Relaxed structures from a DFT study of these cases:
- Cu on Al's site in NiAl (Pm-3m)
- Cu on Ni's site in NiAl (Pm-3m)

They can include metastable forms and reference structures, such as a clean host or a free molecule. Learned potentials proposed many of the starting structures, and made any amorphous part.

A periodic cell (Al108CuNi107), relaxed in r2SCAN:
216
Lattice="8.5921 8.5921 8.5921 -8.5921 8.5921 -8.5921 -8.5921 -8.5921 8.5921" pbc="T T T"
Al -7.142 7.142 -7.142
Ni -8.592 5.727 -5.727
Ni -5.72 5.72 -5.72
Ni -5.727 8.592 -5.727
Al -10.024 4.295 -4.295
Al -7.161 4.295 -4.295
Al -4.296 4.296 -4.296
Al -7.159 7.159 -4.294
Al -4.295 7.161 -4.295
Al -4.295 10.024 -4.295
Ni -11.456 2.864 -2.864
Ni -8.592 2.862 -2.862
Ni -5.729 2.864 -2.864
Ni -2.872 2.872 -2.872
Ni -8.592 5.728 -2.866
Ni -5.728 5.728 -2.864
Ni -2.864 5.729 -2.864
Ni -5.728 8.592 -2.866
Ni -2.862 8.592 -2.862
Ni -2.864 11.456 -2.864
Al -1.45 1.45 -1.45
Al -12.887 1.433 -1.433
Al -10.024 1.432 -1.432
Al -7.16 1.432 -1.432
Al -4.298 1.433 -1.433
Al -10.024 4.296 -1.432
Al -7.16 4.296 -1.432
Al -4.298 4.298 -1.431
Al -1.433 4.298 -1.433
Al -7.16 7.16 -1.432
Al -4.296 7.16 -1.432
Al -1.432 7.16 -1.432
Al -4.296 10.024 -1.432
Al -1.432 10.024 -1.432
Al -1.433 12.887 -1.433
Ni -14.318 0 0
Ni -11.458 0 0
Ni -8.592 0 0
Ni -5.726 0 0
Ni -2.866 0 0
Cu 0 0 0
Ni -11.458 2.864 0
Ni -8.592 2.864 0
Ni -5.726 2.864 0
Ni -2.865 2.865 0
Ni 0 2.866 0
Ni -8.592 5.728 0
Ni -5.73 5.73 0
Ni -2.864 5.726 0
Ni 0 5.726 0
Ni -5.728 8.592 0
Ni -2.864 8.592 0
Ni 0 8.592 0
Ni -2.864 11.458 0
Ni 0 11.458 0
Ni 0 14.318 0
Al -12.887 -1.433 1.433
Al -10.024 -1.432 1.432
Al -7.16 -1.432 1.432
Al -4.298 -1.433 1.433
Al -12.887 1.433 1.433
Al -10.024 1.432 1.432
Al -7.16 1.432 1.432
Al -4.298 1.433 1.433
Al -10.024 4.296 1.432
Al -7.16 4.296 1.432
Al -4.298 4.298 1.431
Al -1.433 4.298 1.433
Al 1.433 4.298 1.433
Al -7.16 7.16 1.432
Al -4.296 7.16 1.432
Al -1.432 7.16 1.432
Al 1.432 7.16 1.432
Al -4.296 10.024 1.432
Al -1.432 10.024 1.432
Al 1.432 10.024 1.432
Al -1.433 12.887 1.433
Al 1.433 12.887 1.433
Al -1.45 -1.45 1.45
Al -1.45 1.45 1.45
Al 1.45 1.45 1.45
Ni -11.456 -2.864 2.864
Ni -8.592 -2.862 2.862
Ni -5.729 -2.864 2.864
Ni -2.872 -2.872 2.872
Ni -11.458 0 2.864
Ni -8.592 0 2.864
Ni -5.726 0 2.864
Ni -2.865 0 2.865
Ni 0 0 2.866
Ni -11.456 2.864 2.864
Ni -8.592 2.862 2.862
Ni -5.729 2.864 2.864
Ni -2.872 2.872 2.872
Ni 0 2.865 2.865
Ni 2.872 2.872 2.872
Ni -8.592 5.728 2.866
Ni -5.728 5.728 2.864
Ni -2.864 5.729 2.864
Ni 0 5.726 2.864
Ni 2.864 5.729 2.864
Ni -5.728 8.592 2.866
Ni -2.862 8.592 2.862
Ni 0 8.592 2.864
Ni 2.862 8.592 2.862
Ni -2.864 11.456 2.864
Ni 0 11.458 2.864
Ni 2.864 11.456 2.864
Al -10.024 -4.295 4.295
Al -7.161 -4.295 4.295
Al -4.296 -4.296 4.296
Al -10.024 -1.432 4.296
Al -7.16 -1.432 4.296
Al -4.298 -1.431 4.298
Al -1.433 -1.433 4.298
Al -10.024 1.432 4.296
Al -7.16 1.432 4.296
Al -4.298 1.431 4.298
Al -1.433 1.433 4.298
Al 1.433 1.433 4.298
Al -10.024 4.295 4.295
Al -7.161 4.295 4.295
Al -4.296 4.296 4.296
Al -1.431 4.298 4.298
Al 1.431 4.298 4.298
Al 4.296 4.296 4.296
Al -7.159 7.159 4.294
Al -4.295 7.161 4.295
Al -1.432 7.16 4.296
Al 1.432 7.16 4.296
Al 4.295 7.161 4.295
Al -4.295 10.024 4.295
Al -1.432 10.024 4.296
Al 1.432 10.024 4.296
Al 4.295 10.024 4.295
Ni -8.592 -5.727 5.727
Ni -5.72 -5.72 5.72
Ni -8.592 -2.866 5.728
Ni -5.728 -2.864 5.728
Ni -2.864 -2.864 5.729
Ni -8.592 0 5.728
Ni -5.73 0 5.73
Ni -2.864 0 5.726
Ni 0 0 5.726
Ni -8.592 2.866 5.728
Ni -5.728 2.864 5.728
Ni -2.864 2.864 5.729
Ni 0 2.864 5.726
Ni 2.864 2.864 5.729
Ni -8.592 5.727 5.727
Ni -5.72 5.72 5.72
Ni -2.864 5.728 5.728
Ni 0 5.73 5.73
Ni 2.864 5.728 5.728
Ni 5.72 5.72 5.72
Ni -5.727 8.592 5.727
Ni -2.866 8.592 5.728
Ni 0 8.592 5.728
Ni 2.866 8.592 5.728
Ni 5.727 8.592 5.727
Al -7.142 -7.142 7.142
Al -7.142 7.142 7.142
Al 7.142 7.142 7.142
Al -7.159 -4.294 7.159
Al -4.295 -4.295 7.161
Al -7.16 -1.432 7.16
Al -4.296 -1.432 7.16
Al -1.432 -1.432 7.16
Al -7.16 1.432 7.16
Al -4.296 1.432 7.16
Al -1.432 1.432 7.16
Al 1.432 1.432 7.16
Al -7.159 4.294 7.159
Al -4.295 4.295 7.161
Al -1.432 4.296 7.16
Al 1.432 4.296 7.16
Al 4.295 4.295 7.161
Al -4.294 7.159 7.159
Al -1.432 7.16 7.16
Al 1.432 7.16 7.16
Al 4.294 7.159 7.159
Ni -5.727 -5.727 8.592
Ni -5.728 -2.866 8.592
Ni -2.862 -2.862 8.592
Ni -5.728 0 8.592
Ni -2.864 0 8.592
Ni 0 0 8.592
Ni -5.728 2.866 8.592
Ni -2.862 2.862 8.592
Ni 0 2.864 8.592
Ni 2.862 2.862 8.592
Ni -5.727 5.727 8.592
Ni -2.866 5.728 8.592
Ni 0 5.728 8.592
Ni 2.866 5.728 8.592
Ni 5.727 5.727 8.592
Al -4.295 -4.295 10.024
Al -4.296 -1.432 10.024
Al -1.432 -1.432 10.024
Al -4.296 1.432 10.024
Al -1.432 1.432 10.024
Al 1.432 1.432 10.024
Al -4.295 4.295 10.024
Al -1.432 4.296 10.024
Al 1.432 4.296 10.024
Al 4.295 4.295 10.024
Ni -2.864 -2.864 11.456
Ni -2.864 0 11.458
Ni 0 0 11.458
Ni -2.864 2.864 11.456
Ni 0 2.864 11.458
Ni 2.864 2.864 11.456
Al -1.433 -1.433 12.887
Al -1.433 1.433 12.887
Al 1.433 1.433 12.887
Ni 0 0 14.318

A periodic cell (Al107CuNi108), relaxed in r2SCAN:
216
Lattice="8.5921 8.5921 8.5921 -8.5921 8.5921 -8.5921 -8.5921 -8.5921 8.5921" pbc="T T T"
Al -7.16 7.205 -7.16
Ni -8.588 5.734 -5.732
Ni -5.732 5.734 -5.732
Ni -5.71 8.574 -5.71
Al -10.022 4.298 -4.298
Al -7.16 4.297 -4.296
Al -4.298 4.298 -4.298
Al -7.16 7.158 -4.294
Al -4.296 7.16 -4.296
Al -4.294 10.024 -4.294
Ni -11.454 2.865 -2.866
Ni -8.592 2.864 -2.864
Ni -5.728 2.864 -2.864
Ni -2.866 2.865 -2.866
Ni -8.593 5.726 -2.862
Ni -5.727 5.726 -2.862
Ni -2.864 5.728 -2.864
Ni -5.732 8.597 -2.87
Ni -2.862 8.591 -2.862
Ni -2.862 11.457 -2.862
Al -10.025 1.432 -1.432
Al -7.16 1.432 -1.432
Al -4.295 1.432 -1.432
Al -10.026 4.294 -1.43
Al -7.16 4.295 -1.431
Al -4.294 4.294 -1.43
Al -1.432 4.296 -1.432
Al -7.16 7.16 -1.433
Al -4.298 7.162 -1.434
Al -1.43 7.159 -1.43
Al -4.296 10.024 -1.433
Al -1.431 10.024 -1.431
Al -1.43 12.89 -1.43
Ni -11.462 0.004 0.004
Ni -8.594 0.001 0.001
Ni -5.726 0.001 0.001
Ni -2.859 0.004 0.004
Ni -11.462 2.86 0.004
Ni -8.594 2.863 0.001
Ni -5.726 2.863 0.001
Ni -2.859 2.86 0.004
Ni -0.018 2.882 -0.018
Ni -8.592 5.728 0
Ni -5.728 5.728 0
Ni -2.866 5.73 -0.001
Ni 0.004 5.723 0.004
Ni -5.729 8.593 -0.002
Ni -2.864 8.592 0
Ni 0.001 8.59 0.001
Ni -2.864 11.456 0
Ni 0.001 11.458 0.001
Ni 0.004 14.326 0.004
Al -10.025 -1.432 1.432
Al -7.16 -1.432 1.432
Al -4.295 -1.432 1.432
Al -12.933 1.432 1.432
Al -10.03 1.432 1.432
Al -7.16 1.432 1.432
Al -4.29 1.432 1.432
Al -1.387 1.432 1.432
Cu 1.432 1.432 1.432
Al -10.025 4.296 1.432
Al -7.16 4.296 1.432
Al -4.295 4.296 1.432
Al -1.435 4.299 1.432
Al 1.432 4.251 1.432
Al -7.16 7.16 1.432
Al -4.297 7.161 1.432
Al -1.432 7.159 1.432
Al 1.432 7.154 1.432
Al -4.296 10.024 1.432
Al -1.432 10.024 1.432
Al 1.432 10.024 1.432
Al -1.432 12.889 1.432
Al 1.432 12.894 1.432
Ni -11.454 -2.866 2.865
Ni -8.592 -2.864 2.864
Ni -5.728 -2.864 2.864
Ni -2.866 -2.866 2.865
Ni -11.462 0.004 2.86
Ni -8.594 0.001 2.863
Ni -5.726 0.001 2.863
Ni -2.859 0.004 2.86
Ni -0.018 -0.018 2.882
Ni -11.462 2.86 2.86
Ni -8.594 2.863 2.863
Ni -5.726 2.863 2.863
Ni -2.859 2.86 2.86
Ni -0.018 2.882 2.882
Ni 2.882 2.882 2.882
Ni -8.592 5.728 2.864
Ni -5.728 5.728 2.864
Ni -2.866 5.73 2.865
Ni 0.004 5.723 2.86
Ni 2.86 5.723 2.86
Ni -5.729 8.593 2.866
Ni -2.864 8.592 2.864
Ni 0.001 8.59 2.863
Ni 2.863 8.59 2.863
Ni -2.864 11.456 2.864
Ni 0.001 11.458 2.863
Ni 2.863 11.458 2.863
Al -10.022 -4.298 4.298
Al -7.16 -4.296 4.297
Al -4.298 -4.298 4.298
Al -10.026 -1.43 4.294
Al -7.16 -1.431 4.295
Al -4.294 -1.43 4.294
Al -1.432 -1.432 4.296
Al -10.025 1.432 4.296
Al -7.16 1.432 4.296
Al -4.295 1.432 4.296
Al -1.435 1.432 4.299
Al 1.432 1.432 4.251
Al -10.026 4.294 4.294
Al -7.16 4.295 4.295
Al -4.294 4.294 4.294
Al -1.432 4.296 4.296
Al 1.432 4.299 4.299
Al 4.296 4.296 4.296
Al -7.16 7.16 4.297
Al -4.298 7.162 4.298
Al -1.43 7.159 4.294
Al 1.432 7.159 4.296
Al 4.294 7.159 4.294
Al -4.296 10.024 4.297
Al -1.431 10.024 4.295
Al 1.432 10.024 4.296
Al 4.295 10.024 4.295
Ni -8.588 -5.732 5.734
Ni -5.732 -5.732 5.734
Ni -8.593 -2.862 5.726
Ni -5.727 -2.862 5.726
Ni -2.864 -2.864 5.728
Ni -8.592 0 5.728
Ni -5.728 0 5.728
Ni -2.866 -0.001 5.73
Ni 0.004 0.004 5.723
Ni -8.592 2.864 5.728
Ni -5.728 2.864 5.728
Ni -2.866 2.865 5.73
Ni 0.004 2.86 5.723
Ni 2.86 2.86 5.723
Ni -8.593 5.726 5.726
Ni -5.727 5.726 5.726
Ni -2.864 5.728 5.728
Ni -0.001 5.73 5.73
Ni 2.865 5.73 5.73
Ni 5.728 5.728 5.728
Ni -5.732 8.597 5.734
Ni -2.862 8.591 5.726
Ni 0 8.592 5.728
Ni 2.864 8.592 5.728
Ni 5.726 8.591 5.726
Al -7.16 -7.16 7.205
Al -7.16 -4.294 7.158
Al -4.296 -4.296 7.16
Al -7.16 -1.433 7.16
Al -4.298 -1.434 7.162
Al -1.43 -1.43 7.159
Al -7.16 1.432 7.16
Al -4.297 1.432 7.161
Al -1.432 1.432 7.159
Al 1.432 1.432 7.154
Al -7.16 4.297 7.16
Al -4.298 4.298 7.162
Al -1.43 4.294 7.159
Al 1.432 4.296 7.159
Al 4.294 4.294 7.159
Al -7.16 7.158 7.158
Al -4.296 7.16 7.16
Al -1.434 7.162 7.162
Al 1.432 7.161 7.161
Al 4.298 7.162 7.162
Al 7.16 7.16 7.16
Al -4.294 10.024 7.158
Al 7.158 10.024 7.158
Ni -5.71 -5.71 8.574
Ni -5.732 -2.87 8.597
Ni -2.862 -2.862 8.591
Ni -5.729 -0.002 8.593
Ni -2.864 0 8.592
Ni 0.001 0.001 8.59
Ni -5.729 2.866 8.593
Ni -2.864 2.864 8.592
Ni 0.001 2.863 8.59
Ni 2.863 2.863 8.59
Ni -5.732 5.734 8.597
Ni -2.862 5.726 8.591
Ni 0 5.728 8.592
Ni 2.864 5.728 8.592
Ni 5.726 5.726 8.591
Ni -5.71 8.574 8.574
Ni 8.574 8.574 8.574
Al -4.294 -4.294 10.024
Al -4.296 -1.433 10.024
Al -1.431 -1.431 10.024
Al -4.296 1.432 10.024
Al -1.432 1.432 10.024
Al 1.432 1.432 10.024
Al -4.296 4.297 10.024
Al -1.431 4.295 10.024
Al 1.432 4.296 10.024
Al 4.295 4.295 10.024
Al -4.294 7.158 10.024
Al 7.158 7.158 10.024
Ni -2.862 -2.862 11.457
Ni -2.864 0 11.456
Ni 0.001 0.001 11.458
Ni -2.864 2.864 11.456
Ni 0.001 2.863 11.458
Ni 2.863 2.863 11.458
Al -1.43 -1.43 12.89
Al -1.432 1.432 12.889
Al 1.432 1.432 12.894
Ni 0.004 0.004 14.326
